Relaxed structures: Fm-3m ScN(100) on P42/mnm GeO2(100)

6 cells of ScN(100) on 5 of GeO2(100), with [01-3] along [012]; the film is strained by +3.0% and +0.9% in the plane and −0.6% along its normal. The learned potential PET-MAD placed the film on the substrate, for up to three pairs of terminations. DFT then relaxed up to 6 Å on each side of the interface, with the rest of the substrate held and the rest of the film rigid, and the same atoms of each slab alone.

The interface (40 Ge, 60 N, 80 O and 60 Sc atoms), relaxed in r2SCAN+rVV10:
240
Lattice="-5.7505 4.3996 0 -2.8753 -8.7991 0 0 0 53.76" pbc="T T F"
O -2.876 -7.196 6.988
O -5.751 -2.797 6.988
O -2.876 -2.797 6.988
O -5.751 1.603 6.988
O -2.876 1.603 6.988
Ge -4.314 -6.675 7.96
Ge -7.189 -2.275 7.96
Ge -4.314 -2.275 7.96
Ge -1.438 -2.275 7.96
Ge -4.314 2.125 7.96
O -5.75 -5.596 8.731
O -2.875 -5.596 8.731
O -5.75 -1.196 8.731
O -2.875 -1.196 8.731
O -5.75 3.203 8.731
O -7.188 -3.476 9.345
O -4.313 -3.476 9.345
O -1.438 -3.476 9.345
O -4.313 0.923 9.345
O -1.438 0.923 9.345
Ge -2.875 -8.797 10.159
Ge -5.75 -4.397 10.159
Ge -2.875 -4.397 10.159
Ge -5.75 0.002 10.159
Ge -2.875 0.002 10.159
O -7.188 -5.254 11.003
O -4.312 -5.254 11.003
O -7.188 -0.855 11.003
O -4.312 -0.855 11.003
O -1.437 -0.855 11.003
O -2.875 -7.454 11.511
O -5.751 -3.055 11.511
O -2.875 -3.055 11.511
O -5.751 1.345 11.511
O -2.875 1.345 11.511
Ge -4.313 -6.599 12.362
Ge -7.188 -2.2 12.362
Ge -4.313 -2.2 12.362
Ge -1.438 -2.2 12.362
Ge -4.313 2.2 12.362
O -5.75 -5.744 13.217
O -2.875 -5.744 13.217
O -5.75 -1.344 13.217
O -2.875 -1.344 13.217
O -5.75 3.055 13.217
O -7.188 -3.544 13.706
O -4.313 -3.544 13.706
O -1.438 -3.544 13.706
O -4.313 0.856 13.706
O -1.438 0.856 13.706
Ge -5.75 -4.4 14.561
Ge -2.875 -4.4 14.561
Ge -5.75 0 14.561
Ge -2.875 0 14.561
Ge 0 0 14.561
O -7.188 -5.255 15.417
O -4.313 -5.255 15.417
O -7.188 -0.856 15.417
O -4.313 -0.856 15.417
O -1.438 -0.856 15.417
O -2.875 -7.455 15.905
O -5.75 -3.055 15.905
O -2.875 -3.055 15.905
O -5.75 1.344 15.905
O -2.875 1.344 15.905
Ge -4.313 -6.599 16.761
Ge -7.188 -2.2 16.761
Ge -4.313 -2.2 16.761
Ge -1.438 -2.2 16.761
Ge -4.313 2.2 16.761
O -5.75 -5.744 17.617
O -2.875 -5.744 17.617
O -5.75 -1.344 17.617
O -2.875 -1.344 17.617
O -5.75 3.055 17.617
O -7.188 -3.544 18.105
O -4.313 -3.544 18.105
O -1.438 -3.544 18.105
O -4.313 0.856 18.105
O -1.438 0.856 18.105
Ge -5.75 -4.4 18.961
Ge -2.875 -4.4 18.961
Ge -5.75 0 18.961
Ge -2.875 0 18.961
Ge 0 0 18.961
O -7.192 -5.258 19.808
O -4.313 -5.253 19.808
O -7.184 -0.855 19.804
O -4.309 -0.853 19.823
O -1.441 -0.858 19.828
O -2.88 -7.458 20.298
O -5.727 -3.053 20.321
O -5.766 1.339 20.337
O -2.877 1.329 20.317
O -2.873 -3.057 20.358
Ge -4.316 -6.608 21.145
Ge -7.181 -2.195 21.126
Ge -4.305 -2.175 21.186
Ge -1.438 -2.185 21.202
Ge -4.321 2.187 21.161
O -5.764 -5.683 21.94
O -2.868 -5.677 21.929
O -5.753 -1.276 21.999
O -5.738 3.115 22.017
O -2.872 -1.278 22.057
O -7.181 -3.403 22.518
O -4.313 -3.378 22.646
O -1.45 -3.421 22.639
O -4.31 0.988 22.601
O -1.427 1.006 22.604
Ge -5.73 -4.473 23.298
Ge -2.899 -4.533 23.343
Ge -8.589 -4.399 23.344
Ge -5.781 -0.069 23.377
Ge -2.858 -0.036 23.436
O -4.34 -5.213 24.19
O -7.244 -0.705 24.345
O -7.131 -4.845 24.377
O -1.346 -0.598 24.368
O -4.349 -0.509 24.445
Sc -1.98 -5.329 26.744
Sc -0.642 -0.949 26.745
N -2.75 -7.514 26.802
Sc -4.881 -6.769 26.831
Sc -6.368 -3.879 26.812
N -1.298 -3.112 26.801
Sc -3.505 -2.419 26.848
Sc -4.839 0.544 26.805
N -4.174 -4.546 26.88
N -5.634 -1.719 26.856
N -2.74 -0.168 26.875
N -4.167 2.67 26.866
Sc -2.743 -7.532 28.97
N -4.883 -6.787 28.987
N -2.011 -5.325 28.979
Sc -4.17 -4.6 28.993
N -6.358 -3.875 28.984
Sc -1.297 -3.135 28.969
N -3.46 -2.396 28.989
Sc -5.634 -1.66 28.988
N -0.594 -0.932 28.974
Sc -2.734 -0.2 28.995
N -4.901 0.528 28.987
Sc -4.192 2.737 28.984
N -2.743 -7.529 31.216
Sc -4.896 -6.796 31.207
Sc -2.022 -5.33 31.204
N -4.178 -4.593 31.223
Sc -6.341 -3.864 31.205
N -1.303 -3.129 31.215
Sc -3.462 -2.4 31.208
N -5.619 -1.668 31.221
Sc -0.587 -0.932 31.203
N -2.741 -0.194 31.222
Sc -4.899 0.538 31.206
N -4.182 2.732 31.222
Sc -2.742 -7.53 33.427
N -4.899 -6.796 33.427
N -2.023 -5.33 33.427
Sc -4.18 -4.597 33.427
N -6.336 -3.863 33.427
Sc -1.305 -3.13 33.427
N -3.461 -2.397 33.427
Sc -5.618 -1.664 33.427
N -0.586 -0.93 33.427
Sc -2.742 -0.197 33.427
N -4.899 0.536 33.427
Sc -4.18 2.736 33.427
N -2.742 -7.53 35.665
Sc -4.899 -6.796 35.665
Sc -2.023 -5.33 35.665
N -4.18 -4.597 35.665
Sc -6.336 -3.863 35.665
N -1.305 -3.13 35.665
Sc -3.461 -2.397 35.665
N -5.618 -1.664 35.665
Sc -0.586 -0.93 35.665
N -2.742 -0.197 35.665
Sc -4.899 0.536 35.665
N -4.18 2.736 35.665
Sc -2.742 -7.53 37.903
N -4.899 -6.796 37.903
N -2.023 -5.33 37.903
Sc -4.18 -4.597 37.903
N -6.336 -3.863 37.903
Sc -1.305 -3.13 37.903
N -3.461 -2.397 37.903
Sc -5.618 -1.664 37.903
N -0.586 -0.93 37.903
Sc -2.742 -0.197 37.903
N -4.899 0.536 37.903
Sc -4.18 2.736 37.903
N -2.742 -7.53 40.141
Sc -4.899 -6.796 40.141
Sc -2.023 -5.33 40.141
N -4.18 -4.597 40.141
Sc -6.336 -3.863 40.141
N -1.305 -3.13 40.141
Sc -3.461 -2.397 40.141
N -5.618 -1.664 40.141
Sc -0.586 -0.93 40.141
N -2.742 -0.197 40.141
Sc -4.899 0.536 40.141
N -4.18 2.736 40.141
Sc -2.742 -7.53 42.379
N -4.899 -6.796 42.379
N -2.023 -5.33 42.379
Sc -4.18 -4.597 42.379
N -6.336 -3.863 42.379
Sc -1.305 -3.13 42.379
N -3.461 -2.397 42.379
Sc -5.618 -1.664 42.379
N -0.586 -0.93 42.379
Sc -2.742 -0.197 42.379
N -4.899 0.536 42.379
Sc -4.18 2.736 42.379
N -2.743 -7.531 44.6
Sc -4.897 -6.797 44.584
Sc -2.021 -5.33 44.584
N -4.18 -4.598 44.6
Sc -6.334 -3.864 44.584
N -1.305 -3.131 44.6
Sc -3.459 -2.397 44.584
N -5.618 -1.665 44.6
Sc -0.584 -0.931 44.584
N -2.743 -0.198 44.6
Sc -4.897 0.536 44.584
N -4.18 2.735 44.6
Sc -2.742 -7.532 46.731
Sc -4.18 -4.599 46.731
Sc -1.304 -3.133 46.731
Sc -5.617 -1.666 46.731
Sc -2.742 -0.2 46.731
Sc -4.18 2.733 46.731
N -4.899 -6.798 46.761
N -2.024 -5.331 46.761
N -6.337 -3.865 46.761
N -3.462 -2.398 46.761
N -0.586 -0.932 46.761
N -4.899 0.535 46.761

The strained slab of Fm-3m ScN(100) alone (60 N and 60 Sc atoms), relaxed in r2SCAN+rVV10:
120
Lattice="-5.7505 4.3996 0 -2.8753 -8.7991 0 0 0 33.6" pbc="T T F"
N -2.736 -7.516 6.824
Sc -4.892 -6.787 6.833
Sc -2.017 -5.32 6.833
N -4.174 -4.583 6.824
Sc -6.329 -3.852 6.833
N -1.298 -3.117 6.824
Sc -3.455 -2.387 6.833
N -5.612 -1.652 6.824
Sc -0.579 -0.921 6.833
N -2.736 -0.184 6.824
Sc -4.892 0.548 6.833
N -4.174 2.748 6.824
Sc -2.736 -7.519 8.985
N -4.892 -6.785 8.978
N -2.017 -5.318 8.978
Sc -4.174 -4.586 8.985
N -6.33 -3.852 8.978
Sc -1.298 -3.12 8.985
N -3.455 -2.385 8.978
Sc -5.611 -1.653 8.985
N -0.579 -0.919 8.978
Sc -2.736 -0.186 8.985
N -4.892 0.548 8.978
Sc -4.173 2.747 8.985
N -2.736 -7.518 11.211
Sc -4.893 -6.786 11.21
Sc -2.017 -5.319 11.21
N -4.173 -4.585 11.211
Sc -6.33 -3.853 11.21
N -1.298 -3.118 11.211
Sc -3.455 -2.386 11.21
N -5.611 -1.652 11.211
Sc -0.58 -0.92 11.21
N -2.736 -0.185 11.211
Sc -4.892 0.547 11.21
N -4.173 2.748 11.211
Sc -2.736 -7.518 13.425
N -4.892 -6.785 13.425
N -2.017 -5.319 13.425
Sc -4.173 -4.585 13.425
N -6.33 -3.852 13.425
Sc -1.298 -3.119 13.425
N -3.455 -2.385 13.425
Sc -5.611 -1.652 13.425
N -0.579 -0.919 13.425
Sc -2.736 -0.186 13.425
N -4.892 0.548 13.425
Sc -4.173 2.747 13.425
N -2.736 -7.518 15.663
Sc -4.892 -6.785 15.663
Sc -2.017 -5.319 15.663
N -4.173 -4.585 15.663
Sc -6.33 -3.852 15.663
N -1.298 -3.119 15.663
Sc -3.455 -2.385 15.663
N -5.611 -1.652 15.663
Sc -0.579 -0.919 15.663
N -2.736 -0.186 15.663
Sc -4.892 0.548 15.663
N -4.173 2.747 15.663
Sc -2.736 -7.518 17.901
N -4.892 -6.785 17.901
N -2.017 -5.319 17.901
Sc -4.173 -4.585 17.901
N -6.33 -3.852 17.901
Sc -1.298 -3.119 17.901
N -3.455 -2.385 17.901
Sc -5.611 -1.652 17.901
N -0.579 -0.919 17.901
Sc -2.736 -0.186 17.901
N -4.892 0.548 17.901
Sc -4.173 2.747 17.901
N -2.736 -7.518 20.139
Sc -4.892 -6.785 20.139
Sc -2.017 -5.319 20.139
N -4.173 -4.585 20.139
Sc -6.33 -3.852 20.139
N -1.298 -3.119 20.139
Sc -3.455 -2.385 20.139
N -5.611 -1.652 20.139
Sc -0.579 -0.919 20.139
N -2.736 -0.186 20.139
Sc -4.892 0.548 20.139
N -4.173 2.747 20.139
Sc -2.736 -7.518 22.377
N -4.892 -6.785 22.377
N -2.017 -5.319 22.377
Sc -4.173 -4.585 22.377
N -6.33 -3.852 22.377
Sc -1.298 -3.119 22.377
N -3.455 -2.385 22.377
Sc -5.611 -1.652 22.377
N -0.579 -0.919 22.377
Sc -2.736 -0.186 22.377
N -4.892 0.548 22.377
Sc -4.173 2.747 22.377
N -2.736 -7.519 24.598
Sc -4.89 -6.785 24.582
Sc -2.015 -5.319 24.582
N -4.174 -4.586 24.598
Sc -6.328 -3.852 24.582
N -1.299 -3.12 24.598
Sc -3.453 -2.386 24.582
N -5.612 -1.653 24.598
Sc -0.577 -0.919 24.582
N -2.736 -0.187 24.598
Sc -4.89 0.547 24.582
N -4.174 2.746 24.598
Sc -2.736 -7.521 26.729
Sc -4.173 -4.588 26.729
Sc -1.298 -3.121 26.729
Sc -5.611 -1.655 26.729
Sc -2.736 -0.188 26.729
Sc -4.173 2.745 26.729
N -4.893 -6.787 26.759
N -2.017 -5.32 26.759
N -6.33 -3.853 26.759
N -3.455 -2.387 26.759
N -0.58 -0.92 26.759
N -4.893 0.546 26.759
